Relaxed structures from a DFT study of NO adsorbed on β-Si3N4(0001) with 6.0 NH2 and 6.0 NH per nm²

They can include metastable forms and reference structures, such as a clean host or a free molecule. Learned potentials proposed many of the starting structures, and made any amorphous part.

A slab (H45N70OSi45, net moment 1 μB), relaxed in r2SCAN+rVV10 with the first 60 atoms held:
161
Lattice="13.1581 0 0 -6.5791 11.3953 0 0 0 26" pbc="T T F"
H 10.907 0.976 5
H 6.859 1.361 5
H 1.971 1.461 5
H 4.328 4.775 5
H 0.28 5.159 5
H 8.55 5.26 5
H -2.251 8.573 5
H 6.859 8.957 5
H 1.971 9.058 5
H 4.546 1.866 5.36
H -0.657 2.727 5.36
H 9.268 3.005 5.359
H -2.033 5.664 5.36
H 5.922 6.525 5.36
H 2.689 6.803 5.359
H 4.546 9.463 5.36
H -0.657 10.323 5.36
H -3.89 10.602 5.359
N 8.772 0 6.197
Si 10.487 0.212 6.197
Si 7.731 1.379 6.197
Si 1.52 2.207 6.197
N -0.203 2.392 6.197
N 4.609 2.426 6.197
N 8.752 2.779 6.197
N 2.193 3.798 6.197
Si 3.908 4.011 6.197
Si 1.152 5.177 6.197
Si 8.099 6.006 6.197
N -1.97 6.225 6.197
N 6.376 6.191 6.197
N 2.173 6.577 6.197
N -4.386 7.597 6.197
Si -2.672 7.809 6.197
Si 7.731 8.975 6.197
Si 1.52 9.804 6.197
N -0.203 9.989 6.197
N 4.609 10.023 6.197
N -4.406 10.375 6.197
N 4.386 0 7.649
N 10.985 1.02 7.649
N 1.97 1.372 7.649
N 6.782 1.406 7.649
Si 5.059 1.591 7.649
Si -1.152 2.42 7.649
Si 9.251 3.586 7.649
N -2.193 3.799 7.649
N 4.406 4.818 7.649
N 0.203 5.205 7.649
N 8.549 5.171 7.649
Si -1.52 5.389 7.649
Si 5.427 6.218 7.649
Si 2.672 7.384 7.649
N 4.386 7.597 7.649
N -2.173 8.617 7.649
N 1.97 8.969 7.649
N 6.782 9.003 7.649
Si 5.059 9.188 7.649
Si -1.152 10.017 7.649
Si -3.908 11.183 7.649
N 8.772 0 9.13
Si 10.493 0.2 9.102
Si 7.738 1.39 9.102
Si 1.506 2.208 9.102
N -0.219 2.392 9.095
N 4.617 2.413 9.095
N 8.759 2.792 9.095
N 2.193 3.799 9.13
Si 3.914 3.999 9.102
Si 1.159 5.189 9.102
Si 8.085 6.006 9.102
N -1.962 6.212 9.095
N 6.36 6.19 9.095
N 2.181 6.591 9.095
N -4.386 7.597 9.132
Si -2.665 7.797 9.101
Si 7.738 8.987 9.103
Si 1.506 9.805 9.102
N -0.219 9.989 9.095
N 4.618 10.01 9.095
N -4.398 10.389 9.096
N 10.989 1.002 10.556
N 1.952 1.377 10.556
N 6.795 1.42 10.556
Si 5.076 1.589 10.557
Si -1.164 2.407 10.556
Si 9.245 3.601 10.557
N 10.964 3.797 10.647
N 4.411 4.801 10.556
N 0.215 5.218 10.556
N 8.53 5.175 10.557
Si -1.504 5.383 10.555
Si 5.415 6.207 10.557
Si 2.667 7.4 10.557
N 4.386 7.597 10.649
N -2.168 8.601 10.556
N 1.951 8.973 10.556
N 6.795 9.016 10.558
Si 5.075 9.184 10.557
Si -1.162 10.007 10.556
Si -3.911 11.2 10.557
N 4.387 0.001 10.65
N -0.159 2.419 11.937
N 4.563 2.454 11.939
N 8.752 2.725 11.94
N -2.022 6.247 11.936
N 6.421 6.22 11.939
N 2.173 6.524 11.938
N -0.159 10.016 11.94
N 4.563 10.049 11.939
N -4.403 10.32 11.938
Si 10.477 0.227 12.02
Si 7.724 1.363 12.02
Si 1.535 2.209 12.02
Si 3.897 4.026 12.019
Si 1.144 5.161 12.019
Si 8.114 6.007 12.02
Si -2.685 7.819 12.011
Si 7.723 8.96 12.022
Si 1.538 9.805 12.02
N 8.772 -0.001 12.182
N 2.192 3.799 12.181
N -4.386 7.597 12.183
H 4.142 1.82 12.619
H 9.508 2.681 12.622
H -0.501 3.092 12.622
H -2.442 5.614 12.616
H 2.93 6.478 12.62
H 6.081 6.894 12.624
H 4.149 9.416 12.623
H -3.667 10.3 12.641
H -0.49 10.706 12.615
N 10.915 1.129 13.427
N 6.721 1.283 13.424
N 2.099 1.385 13.425
N 4.335 4.929 13.427
N 0.142 5.09 13.426
N 8.676 5.178 13.429
N -2.215 8.693 13.438
N 6.727 8.893 13.433
N 2.097 8.974 13.428
H -1.226 8.891 13.529
H 1.802 0.435 13.591
H 11.896 1.33 13.566
H 6.041 2.015 13.568
H 8.363 4.226 13.563
H 5.314 5.132 13.564
H -0.528 5.833 13.561
H 1.789 8.022 13.562
H 6.061 9.642 13.559
H 10.478 0.812 14.281
H 7.197 1.04 14.281
H 2.1 1.929 14.275
H 3.901 4.608 14.281
H 0.632 4.871 14.281
H 8.601 5.714 14.283
H -2.582 8.289 14.289
H 7.242 8.715 14.285
H 2.039 9.508 14.283
O 4.398 0.016 15.337
N -2.971 10.577 15.261

A slab (H45N70OSi45, net moment 1 μB), relaxed in r2SCAN+rVV10 with the first 60 atoms held:
161
Lattice="13.1581 0 0 -6.5791 11.3953 0 0 0 26" pbc="T T F"
H 10.907 0.976 5
H 6.859 1.361 5
H 1.971 1.461 5
H 4.328 4.775 5
H 0.28 5.159 5
H 8.55 5.26 5
H -2.251 8.573 5
H 6.859 8.957 5
H 1.971 9.058 5
H 4.546 1.866 5.36
H -0.657 2.727 5.36
H 9.268 3.005 5.359
H -2.033 5.664 5.36
H 5.922 6.525 5.36
H 2.689 6.803 5.359
H 4.546 9.463 5.36
H -0.657 10.323 5.36
H -3.89 10.602 5.359
N 8.772 0 6.197
Si 10.487 0.212 6.197
Si 7.731 1.379 6.197
Si 1.52 2.207 6.197
N -0.203 2.392 6.197
N 4.609 2.426 6.197
N 8.752 2.779 6.197
N 2.193 3.798 6.197
Si 3.908 4.011 6.197
Si 1.152 5.177 6.197
Si 8.099 6.006 6.197
N -1.97 6.225 6.197
N 6.376 6.191 6.197
N 2.173 6.577 6.197
N -4.386 7.597 6.197
Si -2.672 7.809 6.197
Si 7.731 8.975 6.197
Si 1.52 9.804 6.197
N -0.203 9.989 6.197
N 4.609 10.023 6.197
N -4.406 10.375 6.197
N 4.386 0 7.649
N 10.985 1.02 7.649
N 1.97 1.372 7.649
N 6.782 1.406 7.649
Si 5.059 1.591 7.649
Si -1.152 2.42 7.649
Si 9.251 3.586 7.649
N -2.193 3.799 7.649
N 4.406 4.818 7.649
N 0.203 5.205 7.649
N 8.549 5.171 7.649
Si -1.52 5.389 7.649
Si 5.427 6.218 7.649
Si 2.672 7.384 7.649
N 4.386 7.597 7.649
N -2.173 8.617 7.649
N 1.97 8.969 7.649
N 6.782 9.003 7.649
Si 5.059 9.188 7.649
Si -1.152 10.017 7.649
Si -3.908 11.183 7.649
N 8.773 0 9.13
Si 10.493 0.2 9.103
Si 7.737 1.387 9.102
Si 1.505 2.208 9.103
N -0.221 2.391 9.097
N 4.618 2.413 9.096
N 8.759 2.791 9.094
N 2.193 3.798 9.131
Si 3.914 3.998 9.102
Si 1.16 5.189 9.102
Si 8.085 6.01 9.1
N -1.962 6.211 9.095
N 6.36 6.189 9.095
N 2.18 6.592 9.096
N -4.385 7.598 9.128
Si -2.665 7.798 9.102
Si 7.739 8.988 9.102
Si 1.506 9.804 9.103
N -0.219 9.989 9.095
N 4.619 10.011 9.095
N -4.398 10.39 9.095
Si 9.245 3.606 10.548
N 10.987 1.002 10.56
N 1.951 1.376 10.557
N 6.796 1.417 10.557
Si 5.076 1.587 10.558
Si -1.165 2.406 10.559
N 4.411 4.8 10.557
N 0.215 5.215 10.556
N 8.535 5.18 10.553
Si -1.504 5.386 10.556
Si 5.415 6.207 10.556
Si 2.667 7.403 10.558
N 4.386 7.597 10.649
N -2.168 8.6 10.556
N 1.953 8.976 10.557
N 6.797 9.011 10.556
Si 5.078 9.183 10.555
Si -1.162 10.005 10.557
Si -3.912 11.198 10.557
N 4.386 0 10.65
N 10.963 3.799 10.654
N -0.158 2.427 11.943
N 4.567 2.454 11.941
N 8.735 2.732 11.928
N 6.421 6.215 11.938
N -2.016 6.253 11.938
N 2.172 6.524 11.937
N -0.154 10.014 11.936
N 4.577 10.055 11.933
N -4.407 10.322 11.938
Si 10.474 0.216 12.023
Si 7.719 1.358 12.023
Si 1.539 2.207 12.021
Si 3.898 4.026 12.021
Si 1.147 5.161 12.017
Si 8.115 6.011 12.015
Si -2.681 7.827 12.02
Si 7.72 8.96 12.024
Si 1.541 9.802 12.028
N 8.772 0.003 12.187
N 2.194 3.797 12.182
N -4.385 7.596 12.183
H 4.153 1.821 12.625
H -0.473 3.14 12.601
H -2.419 5.619 12.626
H 2.921 6.491 12.626
H 6.084 6.897 12.618
H 4.21 9.43 12.649
H -3.657 10.287 12.627
H -0.504 10.675 12.627
H 9.427 2.825 12.662
N 6.737 1.297 13.437
N 2.097 1.375 13.428
N 4.333 4.929 13.428
N 0.141 5.086 13.425
N 8.66 5.171 13.434
N -2.24 8.725 13.428
N 6.728 8.881 13.433
N 2.097 8.973 13.428
N 10.987 0.974 13.491
H 11.909 1.385 13.524
H 1.77 0.43 13.569
H 6.062 2.028 13.604
H 8.234 4.272 13.613
H 5.31 5.146 13.565
H -0.512 5.844 13.561
H 1.784 8.029 13.592
H -1.259 8.919 13.575
H 6.07 9.624 13.619
H 10.333 1.452 14.089
H 7.187 0.983 14.284
H 2.033 1.915 14.281
H 3.897 4.615 14.284
H 0.643 4.877 14.277
H 8.63 5.746 14.266
H -2.69 8.425 14.281
H 7.218 8.615 14.275
H 2.158 9.512 14.28
N 4.513 10.629 15.308
O 3.496 10.679 15.863

A slab (H45N70OSi45, net moment 1 μB), relaxed in r2SCAN+rVV10 with the first 60 atoms held:
161
Lattice="13.1581 0 0 -6.5791 11.3953 0 0 0 26" pbc="T T F"
H 10.907 0.976 5
H 6.859 1.361 5
H 1.971 1.461 5
H 4.328 4.775 5
H 0.28 5.159 5
H 8.55 5.26 5
H -2.251 8.573 5
H 6.859 8.957 5
H 1.971 9.058 5
H 4.546 1.866 5.36
H -0.657 2.727 5.36
H 9.268 3.005 5.359
H -2.033 5.664 5.36
H 5.922 6.525 5.36
H 2.689 6.803 5.359
H 4.546 9.463 5.36
H -0.657 10.323 5.36
H -3.89 10.602 5.359
N 8.772 0 6.197
Si 10.487 0.212 6.197
Si 7.731 1.379 6.197
Si 1.52 2.207 6.197
N -0.203 2.392 6.197
N 4.609 2.426 6.197
N 8.752 2.779 6.197
N 2.193 3.798 6.197
Si 3.908 4.011 6.197
Si 1.152 5.177 6.197
Si 8.099 6.006 6.197
N -1.97 6.225 6.197
N 6.376 6.191 6.197
N 2.173 6.577 6.197
N -4.386 7.597 6.197
Si -2.672 7.809 6.197
Si 7.731 8.975 6.197
Si 1.52 9.804 6.197
N -0.203 9.989 6.197
N 4.609 10.023 6.197
N -4.406 10.375 6.197
N 4.386 0 7.649
N 10.985 1.02 7.649
N 1.97 1.372 7.649
N 6.782 1.406 7.649
Si 5.059 1.591 7.649
Si -1.152 2.42 7.649
Si 9.251 3.586 7.649
N -2.193 3.799 7.649
N 4.406 4.818 7.649
N 0.203 5.205 7.649
N 8.549 5.171 7.649
Si -1.52 5.389 7.649
Si 5.427 6.218 7.649
Si 2.672 7.384 7.649
N 4.386 7.597 7.649
N -2.173 8.617 7.649
N 1.97 8.969 7.649
N 6.782 9.003 7.649
Si 5.059 9.188 7.649
Si -1.152 10.017 7.649
Si -3.908 11.183 7.649
N 8.772 0 9.131
Si 10.493 0.2 9.102
Si 7.738 1.391 9.101
Si 1.506 2.208 9.102
N -0.219 2.392 9.095
N 4.618 2.413 9.096
N 8.76 2.792 9.094
N 2.193 3.798 9.13
Si 3.914 3.998 9.102
Si 1.159 5.188 9.102
Si 8.085 6.006 9.102
N -1.962 6.212 9.095
N 6.359 6.189 9.096
N 2.181 6.59 9.094
N -4.386 7.597 9.131
Si -2.665 7.798 9.102
Si 7.738 8.987 9.102
Si 1.506 9.805 9.102
N -0.219 9.989 9.095
N 4.617 10.009 9.095
N -4.399 10.389 9.095
N 10.991 1.002 10.556
N 1.952 1.378 10.556
N 6.796 1.42 10.556
Si 5.076 1.588 10.558
Si -1.163 2.408 10.556
Si 9.247 3.602 10.556
N -2.192 3.799 10.648
N 4.41 4.799 10.557
N 0.216 5.218 10.556
N 8.532 5.174 10.556
Si -1.504 5.386 10.556
Si 5.416 6.205 10.558
Si 2.666 7.4 10.555
N -2.168 8.6 10.557
N 1.953 8.974 10.556
N 6.795 9.014 10.556
Si 5.075 9.182 10.557
Si -1.164 10.006 10.557
Si -3.913 11.199 10.557
N 4.386 0.001 10.651
N 4.385 7.595 10.651
N -0.158 2.419 11.938
N 4.565 2.455 11.941
N 8.757 2.724 11.937
N 6.422 6.213 11.94
N -2.015 6.252 11.938
N 2.169 6.525 11.937
N -0.157 10.018 11.939
N 4.564 10.048 11.939
N -4.407 10.321 11.938
Si 10.479 0.226 12.019
Si 7.728 1.361 12.017
Si 1.537 2.208 12.021
Si 3.894 4.025 12.02
Si 1.142 5.161 12.019
Si 8.117 6.006 12.02
Si -2.682 7.824 12.02
Si 7.723 8.958 12.019
Si 1.538 9.806 12.019
N 2.192 3.799 12.183
N -4.386 7.596 12.184
N 2.196 11.394 12.183
H 4.146 1.821 12.621
H 9.513 2.68 12.619
H -0.499 3.093 12.622
H -2.43 5.619 12.622
H 2.924 6.494 12.619
H 6.083 6.892 12.622
H 4.148 9.416 12.621
H -3.654 10.282 12.623
H -0.496 10.695 12.621
N 10.918 1.127 13.428
N 6.723 1.298 13.422
N 2.1 1.379 13.425
N 4.332 4.918 13.43
N 0.145 5.089 13.428
N 8.68 5.174 13.427
N -2.243 8.727 13.427
N 6.722 8.886 13.428
N 2.097 8.973 13.428
H 6.06 2.05 13.537
H 1.785 0.433 13.578
H 11.898 1.33 13.564
H 8.367 4.223 13.562
H 5.296 5.145 13.614
H -0.52 5.835 13.576
H 1.769 8.027 13.565
H -1.264 8.934 13.562
H 6.057 9.635 13.562
H 10.484 0.806 14.282
H 7.21 1.098 14.284
H 2.089 1.926 14.275
H 0.629 4.844 14.28
H 3.79 4.776 14.267
H 8.617 5.709 14.282
H -2.677 8.407 14.282
H 7.22 8.677 14.281
H 2.032 9.512 14.28
O 4.643 1.974 15.719
N 4.041 2.952 15.719

A slab (H45N70OSi45, net moment 1 μB), relaxed in r2SCAN+rVV10 with the first 60 atoms held:
161
Lattice="13.1581 0 0 -6.5791 11.3953 0 0 0 26" pbc="T T F"
H 10.907 0.976 5
H 6.859 1.361 5
H 1.971 1.461 5
H 4.328 4.775 5
H 0.28 5.159 5
H 8.55 5.26 5
H -2.251 8.573 5
H 6.859 8.957 5
H 1.971 9.058 5
H 4.546 1.866 5.36
H -0.657 2.727 5.36
H 9.268 3.005 5.359
H -2.033 5.664 5.36
H 5.922 6.525 5.36
H 2.689 6.803 5.359
H 4.546 9.463 5.36
H -0.657 10.323 5.36
H -3.89 10.602 5.359
N 8.772 0 6.197
Si 10.487 0.212 6.197
Si 7.731 1.379 6.197
Si 1.52 2.207 6.197
N -0.203 2.392 6.197
N 4.609 2.426 6.197
N 8.752 2.779 6.197
N 2.193 3.798 6.197
Si 3.908 4.011 6.197
Si 1.152 5.177 6.197
Si 8.099 6.006 6.197
N -1.97 6.225 6.197
N 6.376 6.191 6.197
N 2.173 6.577 6.197
N -4.386 7.597 6.197
Si -2.672 7.809 6.197
Si 7.731 8.975 6.197
Si 1.52 9.804 6.197
N -0.203 9.989 6.197
N 4.609 10.023 6.197
N -4.406 10.375 6.197
N 4.386 0 7.649
N 10.985 1.02 7.649
N 1.97 1.372 7.649
N 6.782 1.406 7.649
Si 5.059 1.591 7.649
Si -1.152 2.42 7.649
Si 9.251 3.586 7.649
N -2.193 3.799 7.649
N 4.406 4.818 7.649
N 0.203 5.205 7.649
N 8.549 5.171 7.649
Si -1.52 5.389 7.649
Si 5.427 6.218 7.649
Si 2.672 7.384 7.649
N 4.386 7.597 7.649
N -2.173 8.617 7.649
N 1.97 8.969 7.649
N 6.782 9.003 7.649
Si 5.059 9.188 7.649
Si -1.152 10.017 7.649
Si -3.908 11.183 7.649
N 8.772 0 9.131
Si 10.493 0.2 9.102
Si 7.738 1.39 9.102
Si 1.506 2.208 9.103
N -0.219 2.393 9.096
N 4.617 2.413 9.095
N 8.759 2.792 9.095
N 2.193 3.799 9.132
Si 3.914 3.998 9.102
Si 1.159 5.189 9.101
Si 8.085 6.006 9.102
N -1.962 6.211 9.095
N 6.36 6.189 9.095
N 2.181 6.59 9.095
N -4.386 7.597 9.131
Si -2.665 7.797 9.102
Si 7.738 8.987 9.102
Si 1.506 9.805 9.102
N -0.219 9.989 9.095
N 4.617 10.01 9.095
N -4.399 10.39 9.095
N 4.386 0 10.649
N 10.99 1.002 10.556
N 1.952 1.377 10.558
N 6.794 1.42 10.556
Si 5.075 1.587 10.557
Si -1.165 2.408 10.557
Si 9.244 3.602 10.557
N 4.412 4.8 10.557
N 0.214 5.218 10.556
N 8.531 5.175 10.556
Si -1.506 5.385 10.556
Si 5.417 6.206 10.557
Si 2.669 7.401 10.554
N 4.388 7.596 10.647
N -2.167 8.599 10.557
N 1.952 8.973 10.556
N 6.796 9.016 10.556
Si 5.076 9.184 10.556
Si -1.163 10.005 10.557
Si -3.912 11.199 10.557
N 10.964 3.799 10.651
N -0.157 2.422 11.938
N 4.561 2.451 11.939
N 8.752 2.725 11.939
N -2.017 6.25 11.94
N 6.422 6.218 11.939
N 2.18 6.522 11.935
N -0.157 10.015 11.938
N 4.563 10.048 11.936
N -4.405 10.322 11.939
Si 10.477 0.224 12.019
Si 7.723 1.362 12.019
Si 1.536 2.208 12.022
Si 3.898 4.024 12.02
Si 1.15 5.161 12.012
Si 8.116 6.008 12.02
Si -2.682 7.824 12.02
Si 7.724 8.96 12.02
Si 1.538 9.805 12.019
N 8.772 -0.001 12.182
N 2.193 3.799 12.184
N -4.386 7.597 12.183
H 4.145 1.819 12.623
H 9.511 2.676 12.619
H -0.508 3.07 12.64
H -2.447 5.618 12.616
H 2.938 6.474 12.616
H 6.082 6.896 12.621
H 4.15 9.415 12.621
H -3.649 10.279 12.622
H -0.496 10.694 12.62
N 10.911 1.124 13.425
N 6.722 1.29 13.427
N 2.093 1.379 13.433
N 4.337 4.926 13.429
N 0.159 5.134 13.438
N 8.686 5.178 13.424
N -2.241 8.725 13.427
N 6.722 8.89 13.427
N 2.101 8.973 13.425
H -0.504 5.893 13.531
H 1.778 0.427 13.558
H 11.883 1.34 13.588
H 6.055 2.037 13.563
H 8.391 4.223 13.566
H 5.317 5.132 13.561
H 1.791 8.021 13.561
H -1.262 8.934 13.561
H 6.058 9.638 13.563
H 10.441 0.85 14.275
H 7.216 1.075 14.281
H 1.993 1.912 14.285
H 3.91 4.595 14.283
H 0.69 5.012 14.29
H 8.652 5.711 14.281
H -2.673 8.406 14.283
H 7.217 8.674 14.282
H 2.044 9.508 14.281
N -1.113 3.549 15.267
O 10.926 3.815 15.333

A slab (H45N70OSi45, net moment 1 μB), relaxed in r2SCAN+rVV10 with the first 60 atoms held:
161
Lattice="13.1581 0 0 -6.5791 11.3953 0 0 0 26" pbc="T T F"
H 10.907 0.976 5
H 6.859 1.361 5
H 1.971 1.461 5
H 4.328 4.775 5
H 0.28 5.159 5
H 8.55 5.26 5
H -2.251 8.573 5
H 6.859 8.957 5
H 1.971 9.058 5
H 4.546 1.866 5.36
H -0.657 2.727 5.36
H 9.268 3.005 5.359
H -2.033 5.664 5.36
H 5.922 6.525 5.36
H 2.689 6.803 5.359
H 4.546 9.463 5.36
H -0.657 10.323 5.36
H -3.89 10.602 5.359
N 8.772 0 6.197
Si 10.487 0.212 6.197
Si 7.731 1.379 6.197
Si 1.52 2.207 6.197
N -0.203 2.392 6.197
N 4.609 2.426 6.197
N 8.752 2.779 6.197
N 2.193 3.798 6.197
Si 3.908 4.011 6.197
Si 1.152 5.177 6.197
Si 8.099 6.006 6.197
N -1.97 6.225 6.197
N 6.376 6.191 6.197
N 2.173 6.577 6.197
N -4.386 7.597 6.197
Si -2.672 7.809 6.197
Si 7.731 8.975 6.197
Si 1.52 9.804 6.197
N -0.203 9.989 6.197
N 4.609 10.023 6.197
N -4.406 10.375 6.197
N 4.386 0 7.649
N 10.985 1.02 7.649
N 1.97 1.372 7.649
N 6.782 1.406 7.649
Si 5.059 1.591 7.649
Si -1.152 2.42 7.649
Si 9.251 3.586 7.649
N -2.193 3.799 7.649
N 4.406 4.818 7.649
N 0.203 5.205 7.649
N 8.549 5.171 7.649
Si -1.52 5.389 7.649
Si 5.427 6.218 7.649
Si 2.672 7.384 7.649
N 4.386 7.597 7.649
N -2.173 8.617 7.649
N 1.97 8.969 7.649
N 6.782 9.003 7.649
Si 5.059 9.188 7.649
Si -1.152 10.017 7.649
Si -3.908 11.183 7.649
N 8.774 0.002 9.13
Si 10.495 0.201 9.103
Si 7.741 1.393 9.102
Si 1.504 2.206 9.102
N -0.22 2.392 9.096
N 4.618 2.413 9.095
N 8.76 2.796 9.098
N 2.192 3.796 9.126
Si 3.91 3.997 9.098
Si 1.16 5.187 9.1
Si 8.085 6.005 9.107
N -1.961 6.211 9.096
N 6.359 6.186 9.091
N 2.179 6.59 9.095
N -4.387 7.596 9.131
Si -2.667 7.797 9.102
Si 7.737 8.987 9.103
Si 1.507 9.807 9.102
N -0.219 9.987 9.095
N 4.619 10.012 9.095
N -4.4 10.389 9.094
Si 5.079 1.575 10.55
Si 5.412 6.21 10.548
N 10.992 1.002 10.558
N 1.952 1.376 10.557
N 6.798 1.419 10.556
Si -1.162 2.408 10.559
Si 9.243 3.608 10.562
N 4.402 4.802 10.557
N 0.22 5.212 10.556
N 8.531 5.181 10.568
Si -1.499 5.383 10.552
Si 2.666 7.404 10.554
N 4.383 7.6 10.637
N -2.167 8.593 10.559
N 1.953 8.977 10.557
N 6.795 9.018 10.558
Si 5.076 9.184 10.556
Si -1.162 9.998 10.557
Si -3.914 11.197 10.557
N -2.193 11.387 10.644
N -2.192 3.799 10.656
N -0.151 2.423 11.94
N 4.558 2.428 11.931
N 8.758 2.726 11.945
N 6.417 6.233 11.909
N -2.004 6.255 11.936
N 2.175 6.527 11.932
N -0.158 10.014 11.941
N 4.566 10.049 11.94
N -4.408 10.319 11.938
Si 10.476 0.225 12.02
Si 7.721 1.365 12.024
Si 1.543 2.21 12.023
Si 3.901 3.985 11.993
Si 1.153 5.167 12.018
Si 8.095 6.013 12.04
Si -2.683 7.824 12.024
Si 7.721 8.954 12.023
Si 1.537 9.806 12.021
N 8.771 0.001 12.185
N 2.203 3.805 12.175
N -4.382 7.595 12.19
H 4.152 1.796 12.621
H 9.525 2.655 12.613
H -0.493 3.092 12.628
H 6.03 6.809 12.649
H 4.159 9.415 12.627
H -3.656 10.287 12.624
H -0.5 10.691 12.622
H -2.311 5.607 12.653
H 2.866 6.578 12.684
N 10.917 1.133 13.425
N 6.719 1.301 13.43
N 2.111 1.389 13.429
O 4.57 4.569 13.416
N 0.166 5.102 13.44
N -2.239 8.715 13.434
N 6.732 8.91 13.448
N 2.099 8.982 13.435
N 8.441 5.218 13.526
H 1.793 0.448 13.603
H 11.898 1.333 13.563
H 6.082 2.071 13.582
H 8.353 4.213 13.566
H -0.433 5.9 13.602
H 1.771 8.043 13.604
H -1.264 8.931 13.583
H 6.107 9.695 13.574
N 4.218 5.796 13.937
H 9.16 5.563 14.14
H 10.48 0.821 14.281
H 7.217 1.073 14.279
H 2.146 1.944 14.271
H 0.703 4.887 14.271
H -2.704 8.445 14.288
H 7.275 8.74 14.286
H 2.057 9.537 14.278
H 6.095 5.694 14.59
N 5.187 6.083 14.857
H 5.233 7.09 14.967

A slab (H45N70OSi45, net moment 1 μB), relaxed in r2SCAN+rVV10 with the first 60 atoms held:
161
Lattice="13.1581 0 0 -6.5791 11.3953 0 0 0 26" pbc="T T F"
H 10.907 0.976 5
H 6.859 1.361 5
H 1.971 1.461 5
H 4.328 4.775 5
H 0.28 5.159 5
H 8.55 5.26 5
H -2.251 8.573 5
H 6.859 8.957 5
H 1.971 9.058 5
H 4.546 1.866 5.36
H -0.657 2.727 5.36
H 9.268 3.005 5.359
H -2.033 5.664 5.36
H 5.922 6.525 5.36
H 2.689 6.803 5.359
H 4.546 9.463 5.36
H -0.657 10.323 5.36
H -3.89 10.602 5.359
N 8.772 0 6.197
Si 10.487 0.212 6.197
Si 7.731 1.379 6.197
Si 1.52 2.207 6.197
N -0.203 2.392 6.197
N 4.609 2.426 6.197
N 8.752 2.779 6.197
N 2.193 3.798 6.197
Si 3.908 4.011 6.197
Si 1.152 5.177 6.197
Si 8.099 6.006 6.197
N -1.97 6.225 6.197
N 6.376 6.191 6.197
N 2.173 6.577 6.197
N -4.386 7.597 6.197
Si -2.672 7.809 6.197
Si 7.731 8.975 6.197
Si 1.52 9.804 6.197
N -0.203 9.989 6.197
N 4.609 10.023 6.197
N -4.406 10.375 6.197
N 4.386 0 7.649
N 10.985 1.02 7.649
N 1.97 1.372 7.649
N 6.782 1.406 7.649
Si 5.059 1.591 7.649
Si -1.152 2.42 7.649
Si 9.251 3.586 7.649
N -2.193 3.799 7.649
N 4.406 4.818 7.649
N 0.203 5.205 7.649
N 8.549 5.171 7.649
Si -1.52 5.389 7.649
Si 5.427 6.218 7.649
Si 2.672 7.384 7.649
N 4.386 7.597 7.649
N -2.173 8.617 7.649
N 1.97 8.969 7.649
N 6.782 9.003 7.649
Si 5.059 9.188 7.649
Si -1.152 10.017 7.649
Si -3.908 11.183 7.649
N 8.772 0 9.131
Si 10.493 0.199 9.101
Si 7.738 1.39 9.102
Si 1.506 2.208 9.101
N -0.218 2.392 9.093
N 4.618 2.412 9.097
N 8.758 2.792 9.094
N 2.193 3.798 9.132
Si 3.915 3.998 9.104
Si 1.159 5.189 9.102
Si 8.084 6.008 9.102
N -1.961 6.213 9.094
N 6.359 6.189 9.096
N 2.182 6.591 9.095
N -4.386 7.598 9.13
Si -2.665 7.798 9.102
Si 7.738 8.988 9.102
Si 1.505 9.804 9.102
N -0.219 9.988 9.096
N 4.618 10.009 9.096
N -4.399 10.39 9.096
Si -1.169 2.412 10.55
N 4.386 -0.001 10.647
N 10.992 1.002 10.555
N 1.95 1.377 10.558
N 6.797 1.42 10.559
Si 5.077 1.585 10.558
Si 9.245 3.606 10.552
N -2.195 3.801 10.64
N 4.41 4.798 10.56
N 0.217 5.22 10.557
N 8.53 5.177 10.556
Si -1.503 5.387 10.554
Si 5.415 6.205 10.558
Si 2.668 7.401 10.557
N 4.387 7.596 10.649
N -2.167 8.597 10.558
N 1.951 8.973 10.557
N 6.797 9.018 10.558
Si 5.077 9.183 10.557
Si -1.164 10.003 10.558
Si -3.911 11.198 10.558
N -0.165 2.436 11.93
N 4.562 2.448 11.94
N 8.76 2.727 11.933
N -2.017 6.247 11.936
N 6.421 6.218 11.94
N 2.178 6.522 11.939
N -0.156 10.021 11.939
N 4.565 10.049 11.939
N -4.404 10.326 11.943
Si 10.48 0.227 12.019
Si 7.733 1.366 12.018
Si 1.526 2.217 12.01
Si 3.899 4.021 12.025
Si 1.145 5.163 12.021
Si 8.117 6.008 12.02
Si -2.679 7.82 12.022
Si 7.726 8.961 12.022
Si 1.538 9.808 12.02
N 8.777 0 12.181
N 2.192 3.797 12.189
N -4.385 7.598 12.183
H 9.513 2.69 12.619
H -0.504 3.114 12.611
H -2.431 5.614 12.62
H 2.933 6.478 12.622
H 6.081 6.894 12.623
H 4.145 9.417 12.62
H -3.644 10.286 12.624
H -0.506 10.689 12.625
H 4.211 1.815 12.655
N 10.921 1.131 13.425
N 6.757 1.311 13.441
N 2.001 1.362 13.446
N 4.34 4.92 13.433
N 0.144 5.095 13.429
N 8.678 5.176 13.427
N -2.237 8.714 13.425
N 6.726 8.893 13.43
N 2.099 8.976 13.427
H 1.657 0.414 13.531
H 11.899 1.343 13.556
H 6.089 2.051 13.597
H 8.361 4.227 13.566
H 5.32 5.126 13.561
H -0.524 5.842 13.558
H 1.785 8.025 13.561
H -1.264 8.936 13.576
H 6.052 9.633 13.563
H 10.493 0.808 14.282
H 7.258 1.081 14.287
H 1.862 1.885 14.3
H 3.92 4.583 14.288
H 0.644 4.896 14.284
H 8.629 5.713 14.28
H -2.708 8.469 14.282
H 7.218 8.678 14.286
H 2.036 9.51 14.283
N 4.153 0.48 14.535
O -2.736 11.257 15.462
